Relaxed structures from a DFT study of an adlayer of CH3 on Ru(10-11)

They can include metastable forms and reference structures, such as a clean host or a free molecule. Learned potentials proposed many of the starting structures, and made any amorphous part.

A slab (CH3Ru56), relaxed in rev-vdW-DF2 with the first 28 atoms held:
60
Lattice="9.7555 0 0 -4.8777 9.4871 0 0 0 22.5" pbc="T T F"
Ru 3.493 0 6
Ru 8.371 1.355 6
Ru 3.493 2.711 6
Ru -1.385 4.066 6
Ru 3.493 5.421 6
Ru -1.385 6.777 6
Ru 3.493 8.132 6
Ru 0.866 0 6.343
Ru 5.743 1.355 6.343
Ru 0.866 2.711 6.343
Ru 5.744 4.066 6.343
Ru 0.866 5.421 6.343
Ru 5.744 6.777 6.343
Ru 0.866 8.132 6.343
Ru 7.241 0 8.058
Ru 2.363 1.355 8.058
Ru 7.241 2.711 8.058
Ru 2.363 4.066 8.058
Ru -2.515 5.421 8.058
Ru 2.363 6.777 8.058
Ru -2.515 8.132 8.058
Ru 4.614 0 8.401
Ru -0.264 1.355 8.401
Ru 4.614 2.711 8.401
Ru -0.264 4.066 8.401
Ru 4.614 5.421 8.401
Ru -0.264 6.777 8.401
Ru 4.614 8.132 8.401
Ru 1.225 5.43 10.147
Ru 1.224 8.138 10.147
Ru 1.218 0.012 10.155
Ru 6.095 1.362 10.153
Ru 1.217 2.721 10.153
Ru 6.097 4.072 10.155
Ru 6.104 6.784 10.152
Ru 3.471 1.361 10.488
Ru 8.349 2.716 10.487
Ru 3.486 4.082 10.494
Ru -1.406 5.422 10.481
Ru 3.494 6.782 10.498
Ru -1.408 8.141 10.482
Ru 3.484 9.481 10.493
Ru 5.007 0.002 12.143
Ru 0.126 1.368 12.148
Ru 5.005 2.712 12.149
Ru 0.13 4.072 12.144
Ru 0.12 6.782 12.135
Ru 5.01 5.433 12.187
Ru 5.011 8.136 12.186
Ru 2.363 0.053 12.42
Ru 7.214 1.356 12.429
Ru 2.337 2.721 12.428
Ru 7.243 4.029 12.42
Ru 2.319 5.432 12.423
Ru 2.319 8.133 12.421
Ru -2.5 6.782 12.459
C 5.581 6.781 13.961
H 5.008 5.885 14.326
H 5.002 7.678 14.317
H -3.213 6.787 14.544

A slab (CH3Ru56), relaxed in rev-vdW-DF2 with the first 28 atoms held:
60
Lattice="9.7555 0 0 -4.8777 9.4871 0 0 0 22.5" pbc="T T F"
Ru 3.493 0 6
Ru 8.371 1.355 6
Ru 3.493 2.711 6
Ru -1.385 4.066 6
Ru 3.493 5.421 6
Ru -1.385 6.777 6
Ru 3.493 8.132 6
Ru 0.866 0 6.343
Ru 5.743 1.355 6.343
Ru 0.866 2.711 6.343
Ru 5.744 4.066 6.343
Ru 0.866 5.421 6.343
Ru 5.744 6.777 6.343
Ru 0.866 8.132 6.343
Ru 7.241 0 8.058
Ru 2.363 1.355 8.058
Ru 7.241 2.711 8.058
Ru 2.363 4.066 8.058
Ru -2.515 5.421 8.058
Ru 2.363 6.777 8.058
Ru -2.515 8.132 8.058
Ru 4.614 0 8.401
Ru -0.264 1.355 8.401
Ru 4.614 2.711 8.401
Ru -0.264 4.066 8.401
Ru 4.614 5.421 8.401
Ru -0.264 6.777 8.401
Ru 4.614 8.132 8.401
Ru 1.23 5.437 10.148
Ru 6.097 6.786 10.13
Ru 1.228 8.132 10.149
Ru 6.096 1.363 10.154
Ru 1.219 2.721 10.154
Ru 6.106 4.084 10.151
Ru -3.648 9.486 10.152
Ru 8.352 0.007 10.483
Ru 3.473 1.362 10.485
Ru 8.35 2.717 10.483
Ru 3.477 4.073 10.484
Ru -1.397 5.441 10.5
Ru 3.477 6.783 10.483
Ru -1.396 8.125 10.503
Ru 5.02 0.021 12.137
Ru 0.132 1.359 12.144
Ru 5.006 2.721 12.143
Ru 0.141 4.058 12.136
Ru 5.024 5.43 12.149
Ru 5.021 8.14 12.147
Ru 0.099 6.782 12.229
Ru 2.338 0.034 12.424
Ru 7.222 1.364 12.426
Ru 2.343 2.72 12.426
Ru 7.219 4.045 12.423
Ru 2.363 5.428 12.424
Ru 2.36 8.137 12.424
Ru -2.532 6.787 12.498
C -0.889 6.803 14.156
H -2.015 6.76 14.394
H -0.497 5.91 14.666
H -0.555 7.722 14.656

A slab (CH3Ru56), relaxed in rev-vdW-DF2 with the first 28 atoms held:
60
Lattice="9.7555 0 0 -4.8777 9.4871 0 0 0 22.5" pbc="T T F"
Ru 3.493 0 6
Ru 8.371 1.355 6
Ru 3.493 2.711 6
Ru -1.385 4.066 6
Ru 3.493 5.421 6
Ru -1.385 6.777 6
Ru 3.493 8.132 6
Ru 0.866 0 6.343
Ru 5.743 1.355 6.343
Ru 0.866 2.711 6.343
Ru 5.744 4.066 6.343
Ru 0.866 5.421 6.343
Ru 5.744 6.777 6.343
Ru 0.866 8.132 6.343
Ru 7.241 0 8.058
Ru 2.363 1.355 8.058
Ru 7.241 2.711 8.058
Ru 2.363 4.066 8.058
Ru -2.515 5.421 8.058
Ru 2.363 6.777 8.058
Ru -2.515 8.132 8.058
Ru 4.614 0 8.401
Ru -0.264 1.355 8.401
Ru 4.614 2.711 8.401
Ru -0.264 4.066 8.401
Ru 4.614 5.421 8.401
Ru -0.264 6.777 8.401
Ru 4.614 8.132 8.401
Ru 1.223 0.008 10.149
Ru 6.101 1.37 10.162
Ru 1.224 2.716 10.152
Ru 6.102 4.074 10.153
Ru 1.224 5.429 10.154
Ru 6.102 6.787 10.153
Ru 1.222 8.133 10.16
Ru 8.349 0.004 10.491
Ru 3.489 1.353 10.488
Ru -1.399 2.721 10.485
Ru 3.472 4.077 10.486
Ru -1.407 5.423 10.486
Ru 3.479 6.777 10.485
Ru -1.39 8.146 10.49
Ru 0.137 1.363 12.142
Ru 4.994 2.746 12.138
Ru 0.138 4.067 12.145
Ru 5.014 5.434 12.148
Ru 0.117 6.754 12.138
Ru 5.015 8.135 12.143
Ru 5.022 0.009 12.181
Ru 2.333 0.009 12.424
Ru 2.341 2.713 12.428
Ru 7.222 4.081 12.425
Ru 2.345 5.422 12.428
Ru -2.535 6.79 12.429
Ru 7.24 1.383 12.453
Ru 2.362 8.118 12.452
C 6.324 0.009 14.017
H 5.294 0.009 14.448
H 6.837 0.909 14.472
H 1.958 8.594 14.47

A slab (C3H9Ru56), relaxed in rev-vdW-DF2 with the first 28 atoms held:
68
Lattice="9.7555 0 0 -4.8777 9.4871 0 0 0 22.5" pbc="T T F"
Ru 3.493 0 6
Ru 8.371 1.355 6
Ru 3.493 2.711 6
Ru -1.385 4.066 6
Ru 3.493 5.421 6
Ru -1.385 6.777 6
Ru 3.493 8.132 6
Ru 0.866 0 6.343
Ru 5.743 1.355 6.343
Ru 0.866 2.711 6.343
Ru 5.744 4.066 6.343
Ru 0.866 5.421 6.343
Ru 5.744 6.777 6.343
Ru 0.866 8.132 6.343
Ru 7.241 0 8.058
Ru 2.363 1.355 8.058
Ru 7.241 2.711 8.058
Ru 2.363 4.066 8.058
Ru -2.515 5.421 8.058
Ru 2.363 6.777 8.058
Ru -2.515 8.132 8.058
Ru 4.614 0 8.401
Ru -0.264 1.355 8.401
Ru 4.614 2.711 8.401
Ru -0.264 4.066 8.401
Ru 4.614 5.421 8.401
Ru -0.264 6.777 8.401
Ru 4.614 8.132 8.401
Ru 1.216 0.013 10.131
Ru 1.217 5.436 10.147
Ru 6.105 6.793 10.149
Ru 1.23 8.143 10.149
Ru 6.103 1.355 10.154
Ru 1.223 2.709 10.151
Ru 6.09 4.067 10.155
Ru 8.357 0.002 10.499
Ru 3.489 1.353 10.492
Ru 8.349 2.722 10.474
Ru 3.48 4.093 10.494
Ru -1.409 5.415 10.474
Ru 3.489 6.79 10.502
Ru -1.4 8.151 10.485
Ru 0.153 1.375 12.139
Ru 5.023 2.722 12.136
Ru 0.13 4.065 12.14
Ru 0.121 6.769 12.123
Ru 4.941 0.002 12.177
Ru 5.01 5.434 12.186
Ru 5.044 8.127 12.174
Ru 2.342 2.749 12.418
Ru 7.243 4.03 12.411
Ru 2.319 5.434 12.415
Ru -2.495 6.759 12.445
Ru 2.368 0.061 12.48
Ru 7.249 1.363 12.496
Ru 2.354 8.131 12.459
C 5.594 6.788 13.964
C 4.023 0.049 14.137
C 7.425 0.118 14.26
H 5.009 5.894 14.317
H 5.045 7.687 14.346
H 2.895 0.03 14.377
H 2.378 8.476 14.404
H -3.189 6.758 14.531
H 4.368 0.968 14.634
H -0.479 8.637 14.65
H 8.415 0.319 14.692
H 6.628 0.548 14.887

A slab (C3H9Ru56), relaxed in rev-vdW-DF2 with the first 28 atoms held:
68
Lattice="9.7555 0 0 -4.8777 9.4871 0 0 0 22.5" pbc="T T F"
Ru 3.493 0 6
Ru 8.371 1.355 6
Ru 3.493 2.711 6
Ru -1.385 4.066 6
Ru 3.493 5.421 6
Ru -1.385 6.777 6
Ru 3.493 8.132 6
Ru 0.866 0 6.343
Ru 5.743 1.355 6.343
Ru 0.866 2.711 6.343
Ru 5.744 4.066 6.343
Ru 0.866 5.421 6.343
Ru 5.744 6.777 6.343
Ru 0.866 8.132 6.343
Ru 7.241 0 8.058
Ru 2.363 1.355 8.058
Ru 7.241 2.711 8.058
Ru 2.363 4.066 8.058
Ru -2.515 5.421 8.058
Ru 2.363 6.777 8.058
Ru -2.515 8.132 8.058
Ru 4.614 0 8.401
Ru -0.264 1.355 8.401
Ru 4.614 2.711 8.401
Ru -0.264 4.066 8.401
Ru 4.614 5.421 8.401
Ru -0.264 6.777 8.401
Ru 4.614 8.132 8.401
Ru 1.219 8.138 10.145
Ru 1.219 0.015 10.157
Ru 6.096 1.356 10.155
Ru 1.218 2.711 10.154
Ru 6.096 4.077 10.157
Ru 1.22 5.434 10.156
Ru 6.095 6.775 10.153
Ru 3.488 1.371 10.487
Ru -1.398 2.73 10.492
Ru 3.479 4.057 10.492
Ru -1.389 5.418 10.486
Ru 3.485 6.802 10.487
Ru -1.416 8.138 10.486
Ru 3.486 9.474 10.487
Ru 0.103 1.359 12.124
Ru 4.981 5.427 12.123
Ru 0.125 6.803 12.131
Ru 0.125 9.47 12.132
Ru 5.028 2.708 12.174
Ru 0.15 4.08 12.174
Ru 5.024 8.139 12.177
Ru 2.361 0.023 12.444
Ru 7.238 1.342 12.443
Ru 2.352 2.703 12.44
Ru 7.23 4.09 12.442
Ru 2.361 5.451 12.444
Ru -2.518 6.769 12.441
Ru 2.329 8.141 12.416
C 6.33 2.705 14.009
C 1.451 4.085 14.008
C -3.412 8.138 14.012
H 6.849 1.798 14.45
H 5.299 2.693 14.438
H 0.419 4.095 14.434
H 5.306 8.138 14.426
H 1.959 3.183 14.462
H 6.838 3.609 14.462
H 1.966 4.993 14.452
H -2.902 7.237 14.467
H -2.904 9.043 14.465

A slab (C3H9Ru56), relaxed in rev-vdW-DF2 with the first 28 atoms held:
68
Lattice="9.7555 0 0 -4.8777 9.4871 0 0 0 22.5" pbc="T T F"
Ru 3.493 0 6
Ru 8.371 1.355 6
Ru 3.493 2.711 6
Ru -1.385 4.066 6
Ru 3.493 5.421 6
Ru -1.385 6.777 6
Ru 3.493 8.132 6
Ru 0.866 0 6.343
Ru 5.743 1.355 6.343
Ru 0.866 2.711 6.343
Ru 5.744 4.066 6.343
Ru 0.866 5.421 6.343
Ru 5.744 6.777 6.343
Ru 0.866 8.132 6.343
Ru 7.241 0 8.058
Ru 2.363 1.355 8.058
Ru 7.241 2.711 8.058
Ru 2.363 4.066 8.058
Ru -2.515 5.421 8.058
Ru 2.363 6.777 8.058
Ru -2.515 8.132 8.058
Ru 4.614 0 8.401
Ru -0.264 1.355 8.401
Ru 4.614 2.711 8.401
Ru -0.264 4.066 8.401
Ru 4.614 5.421 8.401
Ru -0.264 6.777 8.401
Ru 4.614 8.132 8.401
Ru 1.221 0.009 10.128
Ru 6.107 1.359 10.147
Ru 6.096 4.069 10.148
Ru 1.227 2.7 10.158
Ru 1.215 5.439 10.162
Ru 6.1 6.791 10.151
Ru 1.232 8.145 10.154
Ru 8.343 0.011 10.489
Ru 3.493 1.347 10.492
Ru -1.392 2.725 10.48
Ru 3.466 4.08 10.489
Ru -1.393 5.414 10.483
Ru 3.47 6.793 10.491
Ru -1.397 8.15 10.487
Ru 0.149 1.341 12.131
Ru 5.034 2.724 12.13
Ru 5.016 5.433 12.139
Ru 0.117 6.794 12.126
Ru 5.048 8.127 12.136
Ru 4.943 0.009 12.184
Ru 0.142 4.067 12.178
Ru 2.371 2.727 12.438
Ru 7.213 4.073 12.415
Ru 2.363 5.449 12.445
Ru -2.532 6.752 12.416
Ru 2.351 0.001 12.492
Ru 7.248 1.373 12.49
Ru 2.383 8.146 12.461
C 1.458 4.076 14.014
C 4.024 0.005 14.142
C 7.467 0.15 14.259
H 0.419 4.069 14.426
H 2.436 8.508 14.41
H -1.978 9.432 14.387
H 1.97 3.182 14.477
H 1.954 4.986 14.468
H 4.348 0.929 14.642
H -0.453 8.6 14.647
H 8.46 0.356 14.682
H 6.671 0.579 14.888

A slab (C3H9Ru56), relaxed in rev-vdW-DF2 with the first 28 atoms held:
68
Lattice="9.7555 0 0 -4.8777 9.4871 0 0 0 22.5" pbc="T T F"
Ru 3.493 0 6
Ru 8.371 1.355 6
Ru 3.493 2.711 6
Ru -1.385 4.066 6
Ru 3.493 5.421 6
Ru -1.385 6.777 6
Ru 3.493 8.132 6
Ru 0.866 0 6.343
Ru 5.743 1.355 6.343
Ru 0.866 2.711 6.343
Ru 5.744 4.066 6.343
Ru 0.866 5.421 6.343
Ru 5.744 6.777 6.343
Ru 0.866 8.132 6.343
Ru 7.241 0 8.058
Ru 2.363 1.355 8.058
Ru 7.241 2.711 8.058
Ru 2.363 4.066 8.058
Ru -2.515 5.421 8.058
Ru 2.363 6.777 8.058
Ru -2.515 8.132 8.058
Ru 4.614 0 8.401
Ru -0.264 1.355 8.401
Ru 4.614 2.711 8.401
Ru -0.264 4.066 8.401
Ru 4.614 5.421 8.401
Ru -0.264 6.777 8.401
Ru 4.614 8.132 8.401
Ru 6.098 1.36 10.142
Ru 6.096 4.074 10.143
Ru 1.215 0.007 10.16
Ru 1.221 2.717 10.151
Ru 1.213 5.426 10.16
Ru 6.088 6.775 10.156
Ru 1.212 8.147 10.157
Ru 8.375 0.013 10.493
Ru 3.466 1.365 10.481
Ru -1.397 2.718 10.496
Ru 3.465 4.066 10.481
Ru -1.382 5.42 10.494
Ru 3.478 6.792 10.498
Ru -1.399 8.124 10.494
Ru 4.996 0.035 12.129
Ru 5.006 2.716 12.133
Ru 4.996 5.392 12.13
Ru 0.12 1.384 12.17
Ru 0.119 4.052 12.173
Ru 0.145 6.786 12.175
Ru 5.023 8.136 12.175
Ru 7.193 1.372 12.414
Ru 7.193 4.065 12.415
Ru 2.382 5.451 12.437
Ru -2.53 6.753 12.443
Ru 2.35 8.168 12.443
Ru -2.493 9.471 12.436
Ru 2.375 2.718 12.45
C 0.688 2.711 13.964
C 1.448 6.797 14.011
C -3.429 8.128 14.008
H 0.108 1.824 14.335
H 0.103 3.611 14.303
H 0.422 6.773 14.448
H -2.883 9.022 14.445
H 1.65 2.724 14.543
H 1.993 5.905 14.452
H -2.93 7.215 14.455
H 1.943 7.711 14.46
H 5.303 8.152 14.451

A slab (C5H15Ru56), relaxed in rev-vdW-DF2 with the first 28 atoms held:
76
Lattice="9.7555 0 0 -4.8777 9.4871 0 0 0 22.5" pbc="T T F"
Ru 3.493 0 6
Ru 8.371 1.355 6
Ru 3.493 2.711 6
Ru -1.385 4.066 6
Ru 3.493 5.421 6
Ru -1.385 6.777 6
Ru 3.493 8.132 6
Ru 0.866 0 6.343
Ru 5.743 1.355 6.343
Ru 0.866 2.711 6.343
Ru 5.744 4.066 6.343
Ru 0.866 5.421 6.343
Ru 5.744 6.777 6.343
Ru 0.866 8.132 6.343
Ru 7.241 0 8.058
Ru 2.363 1.355 8.058
Ru 7.241 2.711 8.058
Ru 2.363 4.066 8.058
Ru -2.515 5.421 8.058
Ru 2.363 6.777 8.058
Ru -2.515 8.132 8.058
Ru 4.614 0 8.401
Ru -0.264 1.355 8.401
Ru 4.614 2.711 8.401
Ru -0.264 4.066 8.401
Ru 4.614 5.421 8.401
Ru -0.264 6.777 8.401
Ru 4.614 8.132 8.401
Ru 1.232 0.001 10.148
Ru 6.09 1.357 10.129
Ru 6.106 4.074 10.145
Ru 6.088 6.79 10.13
Ru 1.229 8.144 10.145
Ru 1.224 2.718 10.151
Ru 1.226 5.426 10.151
Ru 8.367 0.018 10.478
Ru 3.475 1.372 10.501
Ru 8.358 2.7 10.48
Ru 3.484 4.074 10.507
Ru -1.399 5.445 10.481
Ru 3.473 6.774 10.498
Ru -1.387 8.127 10.479
Ru 5.05 0.008 12.127
Ru 0.125 4.072 12.118
Ru 5.048 8.138 12.127
Ru 0.064 1.351 12.176
Ru 5.04 2.729 12.171
Ru 5.043 5.415 12.171
Ru 0.062 6.789 12.175
Ru 7.261 4.074 12.428
Ru 2.378 0.035 12.479
Ru 7.248 1.322 12.469
Ru 2.355 2.72 12.451
Ru 2.359 5.421 12.453
Ru -2.511 6.831 12.471
Ru 2.376 8.109 12.477
C 5.611 4.077 13.969
C 8.89 1.354 14.136
C -0.864 6.809 14.135
C 2.506 1.257 14.267
H 5.057 3.18 14.348
H 5.052 4.975 14.343
C 2.52 6.899 14.266
H 7.76 1.358 14.37
H 2.429 2.394 14.41
H 2.403 5.765 14.41
H -1.993 6.793 14.372
H 6.595 4.083 14.517
H 9.246 0.445 14.643
H -0.502 2.262 14.641
H -0.491 5.907 14.644
H -0.515 7.724 14.637
H 3.486 0.99 14.695
H 3.507 7.137 14.693
H 1.684 0.883 14.896
H 1.709 7.297 14.895

A slab (C5H15Ru56), relaxed in rev-vdW-DF2 with the first 28 atoms held:
76
Lattice="9.7555 0 0 -4.8777 9.4871 0 0 0 22.5" pbc="T T F"
Ru 3.493 0 6
Ru 8.371 1.355 6
Ru 3.493 2.711 6
Ru -1.385 4.066 6
Ru 3.493 5.421 6
Ru -1.385 6.777 6
Ru 3.493 8.132 6
Ru 0.866 0 6.343
Ru 5.743 1.355 6.343
Ru 0.866 2.711 6.343
Ru 5.744 4.066 6.343
Ru 0.866 5.421 6.343
Ru 5.744 6.777 6.343
Ru 0.866 8.132 6.343
Ru 7.241 0 8.058
Ru 2.363 1.355 8.058
Ru 7.241 2.711 8.058
Ru 2.363 4.066 8.058
Ru -2.515 5.421 8.058
Ru 2.363 6.777 8.058
Ru -2.515 8.132 8.058
Ru 4.614 0 8.401
Ru -0.264 1.355 8.401
Ru 4.614 2.711 8.401
Ru -0.264 4.066 8.401
Ru 4.614 5.421 8.401
Ru -0.264 6.777 8.401
Ru 4.614 8.132 8.401
Ru 1.212 0.018 10.141
Ru 1.193 2.718 10.092
Ru 1.212 5.414 10.142
Ru 6.087 6.788 10.149
Ru 1.205 8.134 10.148
Ru 6.083 1.375 10.161
Ru 6.083 4.059 10.158
Ru 8.346 0.012 10.498
Ru 3.463 1.371 10.502
Ru -1.378 2.718 10.507
Ru 3.466 4.061 10.509
Ru -1.412 5.422 10.498
Ru 3.492 6.788 10.489
Ru -1.385 8.131 10.49
Ru 0.168 1.369 12.173
Ru 4.972 2.715 12.182
Ru 0.171 4.063 12.176
Ru 5.019 5.44 12.157
Ru 0.12 6.75 12.151
Ru 4.995 8.167 12.153
Ru 0.14 9.481 12.155
Ru 7.239 1.369 12.435
Ru 7.238 4.066 12.434
Ru 2.362 5.447 12.441
Ru -2.517 6.778 12.416
Ru 2.358 8.145 12.414
Ru -2.519 9.477 12.44
Ru 2.392 2.72 12.516
C 0.674 5.435 13.966
C 6.324 5.445 14.003
C -4.207 9.48 13.964
C 1.441 9.478 14.003
H 4.869 2.712 14.134
C 3.716 2.707 14.196
H 0.122 0.904 14.323
H 0.134 4.529 14.345
H 0.075 6.322 14.307
H 4.955 8.597 14.321
H 6.832 0.901 14.444
H 6.841 4.539 14.447
H 5.294 5.446 14.432
H -2.916 6.35 14.449
H 0.411 9.473 14.434
H 1.645 5.481 14.532
H 1.961 8.578 14.451
H -3.238 9.454 14.534
H 3.501 1.798 14.779
H 3.496 3.612 14.785

A slab (C5H15Ru56), relaxed in rev-vdW-DF2 with the first 28 atoms held:
76
Lattice="9.7555 0 0 -4.8777 9.4871 0 0 0 22.5" pbc="T T F"
Ru 3.493 0 6
Ru 8.371 1.355 6
Ru 3.493 2.711 6
Ru -1.385 4.066 6
Ru 3.493 5.421 6
Ru -1.385 6.777 6
Ru 3.493 8.132 6
Ru 0.866 0 6.343
Ru 5.743 1.355 6.343
Ru 0.866 2.711 6.343
Ru 5.744 4.066 6.343
Ru 0.866 5.421 6.343
Ru 5.744 6.777 6.343
Ru 0.866 8.132 6.343
Ru 7.241 0 8.058
Ru 2.363 1.355 8.058
Ru 7.241 2.711 8.058
Ru 2.363 4.066 8.058
Ru -2.515 5.421 8.058
Ru 2.363 6.777 8.058
Ru -2.515 8.132 8.058
Ru 4.614 0 8.401
Ru -0.264 1.355 8.401
Ru 4.614 2.711 8.401
Ru -0.264 4.066 8.401
Ru 4.614 5.421 8.401
Ru -0.264 6.777 8.401
Ru 4.614 8.132 8.401
Ru 6.103 1.351 10.127
Ru 1.227 2.707 10.14
Ru 6.099 4.065 10.144
Ru 6.084 6.789 10.149
Ru 1.24 0.009 10.172
Ru 1.213 5.414 10.152
Ru 1.211 8.158 10.15
Ru 8.38 0.018 10.485
Ru 3.48 1.38 10.48
Ru 8.355 2.705 10.487
Ru 3.486 4.065 10.502
Ru -1.404 5.45 10.489
Ru 3.478 6.764 10.495
Ru -1.407 8.127 10.479
Ru 5.009 0.027 12.128
Ru 0.112 4.058 12.115
Ru 4.991 8.135 12.126
Ru 0.077 1.348 12.175
Ru 5.044 2.726 12.167
Ru 5.01 5.411 12.171
Ru 0.149 6.788 12.153
Ru 2.357 2.713 12.436
Ru 7.255 4.091 12.432
Ru 2.345 5.404 12.434
Ru -2.504 6.81 12.429
Ru 2.356 8.134 12.427
Ru 7.25 1.325 12.467
Ru 2.392 0.003 12.634
C 5.598 4.064 13.962
C 1.448 6.792 14.007
C 8.912 1.364 14.134
C 2.529 1.432 14.305
H 2.472 2.595 14.336
H 5.012 4.968 14.293
H -2.487 6.929 14.335
C -2.526 8.092 14.319
H 7.779 1.381 14.358
H 5.056 3.175 14.368
H 1.95 5.875 14.445
H 0.424 6.801 14.444
H 6.575 4.111 14.52
H 1.982 7.681 14.459
H -0.482 2.275 14.634
H 9.258 0.459 14.657
H 3.498 1.217 14.779
H -3.435 8.3 14.904
H -1.633 8.359 14.906
H 1.705 1.161 14.98

A slab (C5H15Ru56), relaxed in rev-vdW-DF2 with the first 28 atoms held:
76
Lattice="9.7555 0 0 -4.8777 9.4871 0 0 0 22.5" pbc="T T F"
Ru 3.493 0 6
Ru 8.371 1.355 6
Ru 3.493 2.711 6
Ru -1.385 4.066 6
Ru 3.493 5.421 6
Ru -1.385 6.777 6
Ru 3.493 8.132 6
Ru 0.866 0 6.343
Ru 5.743 1.355 6.343
Ru 0.866 2.711 6.343
Ru 5.744 4.066 6.343
Ru 0.866 5.421 6.343
Ru 5.744 6.777 6.343
Ru 0.866 8.132 6.343
Ru 7.241 0 8.058
Ru 2.363 1.355 8.058
Ru 7.241 2.711 8.058
Ru 2.363 4.066 8.058
Ru -2.515 5.421 8.058
Ru 2.363 6.777 8.058
Ru -2.515 8.132 8.058
Ru 4.614 0 8.401
Ru -0.264 1.355 8.401
Ru 4.614 2.711 8.401
Ru -0.264 4.066 8.401
Ru 4.614 5.421 8.401
Ru -0.264 6.777 8.401
Ru 4.614 8.132 8.401
Ru 1.213 0.015 10.142
Ru 6.089 1.373 10.15
Ru 1.208 2.718 10.134
Ru 6.089 4.061 10.148
Ru 1.214 5.416 10.142
Ru 6.087 6.788 10.149
Ru 1.204 8.134 10.148
Ru 8.355 0.013 10.499
Ru 3.477 1.366 10.497
Ru -1.385 2.718 10.505
Ru 3.481 4.067 10.502
Ru -1.402 5.42 10.499
Ru 3.49 6.789 10.489
Ru -1.387 8.131 10.489
Ru 0.14 1.358 12.18
Ru 4.943 2.715 12.197
Ru 0.14 4.075 12.182
Ru 5.012 5.441 12.157
Ru 0.117 6.754 12.153
Ru 4.992 8.163 12.155
Ru 0.134 9.482 12.155
Ru 7.224 1.371 12.434
Ru 7.222 4.063 12.432
Ru 2.354 5.444 12.437
Ru -2.518 6.776 12.416
Ru 2.357 8.147 12.412
Ru -2.525 9.48 12.436
Ru 2.375 2.721 12.462
C 0.684 -0.001 13.965
C 0.685 5.432 13.968
C 6.332 5.456 14.001
C 1.451 9.466 14.001
C 4.009 2.716 14.153
H 0.127 0.909 14.319
H 2.865 2.714 14.345
H 0.138 4.526 14.342
H 0.105 6.322 14.328
H 4.985 8.601 14.339
H 6.812 0.903 14.446
H 6.819 4.534 14.446
H 5.302 5.493 14.428
H -2.882 6.346 14.447
H 1.996 8.579 14.448
H 0.421 9.425 14.428
H 1.665 5.452 14.521
H -3.217 9.485 14.525
H 4.335 1.816 14.691
H 4.334 3.617 14.69

A slab (C7H21Ru56), relaxed in rev-vdW-DF2 with the first 28 atoms held:
84
Lattice="9.7555 0 0 -4.8777 9.4871 0 0 0 22.5" pbc="T T F"
Ru 3.493 0 6
Ru 8.371 1.355 6
Ru 3.493 2.711 6
Ru -1.385 4.066 6
Ru 3.493 5.421 6
Ru -1.385 6.777 6
Ru 3.493 8.132 6
Ru 0.866 0 6.343
Ru 5.743 1.355 6.343
Ru 0.866 2.711 6.343
Ru 5.744 4.066 6.343
Ru 0.866 5.421 6.343
Ru 5.744 6.777 6.343
Ru 0.866 8.132 6.343
Ru 7.241 0 8.058
Ru 2.363 1.355 8.058
Ru 7.241 2.711 8.058
Ru 2.363 4.066 8.058
Ru -2.515 5.421 8.058
Ru 2.363 6.777 8.058
Ru -2.515 8.132 8.058
Ru 4.614 0 8.401
Ru -0.264 1.355 8.401
Ru 4.614 2.711 8.401
Ru -0.264 4.066 8.401
Ru 4.614 5.421 8.401
Ru -0.264 6.777 8.401
Ru 4.614 8.132 8.401
Ru 1.225 0.002 10.139
Ru 6.096 1.355 10.123
Ru 6.099 4.07 10.133
Ru 1.21 5.433 10.146
Ru 6.086 6.794 10.131
Ru 1.23 2.713 10.173
Ru 1.211 8.13 10.171
Ru 3.479 1.367 10.474
Ru -1.385 2.697 10.475
Ru 3.468 4.071 10.488
Ru -1.411 5.444 10.472
Ru 3.49 6.779 10.496
Ru -1.407 8.131 10.511
Ru 3.48 9.483 10.5
Ru 5.042 0.03 12.122
Ru 0.093 4.062 12.098
Ru 5.037 5.41 12.129
Ru 0.08 1.377 12.173
Ru 5.028 2.732 12.163
Ru 0.089 6.775 12.181
Ru 5.034 8.127 12.175
Ru 2.405 0.093 12.413
Ru 7.256 1.367 12.443
Ru 7.24 4.076 12.415
Ru 2.371 5.418 12.408
Ru 2.374 8.12 12.492
Ru 2.367 2.752 12.623
Ru -2.495 6.869 12.62
C 5.617 4 13.98
C 8.934 1.558 14.122
H 0.083 6.518 14.061
H 4.847 7.923 14.078
C -1.057 6.684 14.205
C -3.827 7.523 14.216
H 2.844 0.258 14.284
C 2.621 1.387 14.311
H 7.806 1.494 14.341
H 5.133 3.061 14.349
C 2.175 4.151 14.297
H 2.262 5.309 14.306
H 5 4.845 14.357
H 6.601 4.045 14.524
H -0.531 2.514 14.583
C 1.99 8.273 14.584
H 9.345 0.713 14.699
H 3.533 1.743 14.815
H 1.212 3.984 14.808
H -1.323 5.786 14.783
H 5.736 6.624 14.823
H -1.1 7.577 14.846
H 1.121 8.905 14.832
H -3.35 8.278 14.855
H 1.759 1.497 14.985
H 2.992 3.867 14.978
H 2.889 8.74 15.02
H 1.851 7.288 15.055
